Relaxed crystal structures

Sr3As4 (Fdd2), relaxed in r2SCAN+rVV10:
{"group": "Fdd2", "cell": {"a": 14.845, "b": 17.854, "c": 5.975}, "sites": [["Sr", "8a", 0, 0, 0], ["Sr", "16b", 0.002, 0.1672, 0.4745], ["As", "16b", 0.0859, 0.3299, 0.4811], ["As", "16b", 0.0859, 0.4978, 0.001]]}

Sr3(AsO4)2 (R-3m), relaxed in r2SCAN+rVV10:
{"group": "R-3m", "cell": {"a": 5.555, "c": 20.015}, "sites": [["Sr", "3a", 0, 0, 0], ["Sr", "6c", 0, 0, 0.2032], ["As", "6c", 0, 0, 0.4063], ["O", "6c", 0, 0, 0.3225], ["O", "18h", 0.1656, 0.8344, 0.5654]]}

SrO2 (Pnma), relaxed in r2SCAN+rVV10:
{"group": "Pnma", "cell": {"a": 8.373, "b": 4.89, "c": 4.352}, "sites": [["Sr", "4c", 0.1249, 0.25, 0.2235], ["O", "4c", 0.3604, 0.25, 0.5611], ["O", "4c", 0.3921, 0.25, 0.898]]}

SrO2 (I4/mmm), no spin, relaxed in r2SCAN+rVV10:
{"group": "I4/mmm", "cell": {"a": 3.524, "c": 6.626}, "sites": [["Sr", "2a", 0, 0, 0], ["O", "4e", 0, 0, 0.3878]]}

SrAs2O6 (P63/mcm), relaxed in r2SCAN+rVV10:
{"group": "P6_3/mcm", "cell": {"a": 4.858, "c": 10.857}, "sites": [["Sr", "2a", 0, 0, 0.25], ["As", "4d", "1/3", "2/3", 0], ["O", "12k", 0.3824, 0, 0.0955]]}

Ca2As2O7 (C2/m), relaxed in r2SCAN+rVV10:
{"group": "C2/m", "cell": {"a": 7.046, "b": 9.268, "c": 4.891, "beta": 101.35}, "sites": [["Ca", "4g", 0, 0.3057, 0], ["As", "4i", 0.227, 0, 0.4103], ["O", "2c", 0, 0, 0.5], ["O", "4i", 0.3817, 0, 0.7154], ["O", "8j", 0.2352, 0.1503, 0.2246]]}

Ca4As2O (I4/mmm), relaxed in r2SCAN+rVV10:
{"group": "I4/mmm", "cell": {"a": 4.519, "c": 15.336}, "sites": [["Ca", "4c", 0, 0.5, 0], ["Ca", "4e", 0, 0, 0.1712], ["As", "4e", 0, 0, 0.3629], ["O", "2a", 0, 0, 0]]}

As2O5 (P212121), relaxed in r2SCAN+rVV10:
{"group": "P2_12_12_1", "cell": {"a": 4.637, "b": 8.389, "c": 8.688}, "sites": [["As", "4a", 0.1113, 0.0317, 0.2835], ["As", "4a", 0.1201, 0.6528, 0.9017], ["O", "4a", 0.0495, 0.0033, 0.4746], ["O", "4a", 0.0869, 0.3198, 0.5347], ["O", "4a", 0.1523, 0.115, 0.7498], ["O", "4a", 0.1881, 0.523, 0.3257], ["O", "4a", 0.2161, 0.2226, 0.2503]]}

Sr3CaO4 (Pm-3m), relaxed in r2SCAN+rVV10:
{"group": "Pm-3m", "cell": {"a": 5.064}, "sites": [["Sr", "3c", 0, 0.5, 0.5], ["Ca", "1a", 0, 0, 0], ["O", "1b", 0.5, 0.5, 0.5], ["O", "3d", 0.5, 0, 0]]}

Sr3CaO4 (Cmmm), relaxed in r2SCAN+rVV10:
{"group": "Cmmm", "cell": {"a": 7.154, "b": 10.109, "c": 3.574}, "sites": [["Sr", "2a", 0, 0, 0], ["Sr", "4f", 0.25, 0.25, 0.5], ["Ca", "2b", 0.5, 0, 0], ["O", "4h", 0.2592, 0, 0.5], ["O", "4i", 0, 0.2551, 0]]}

CaAs2O6 (P-31m), relaxed in r2SCAN+rVV10:
{"group": "P-31m", "cell": {"a": 4.832, "c": 5.06}, "sites": [["Ca", "1a", 0, 0, 0], ["As", "2d", "1/3", "2/3", 0.5], ["O", "6k", 0.3768, 0, 0.2966]]}

CaO (Fm-3m), relaxed in r2SCAN+rVV10:
{"group": "Fm-3m", "cell": {"a": 4.78}, "sites": [["Ca", "4a", 0, 0, 0], ["O", "4b", 0.5, 0.5, 0.5]]}
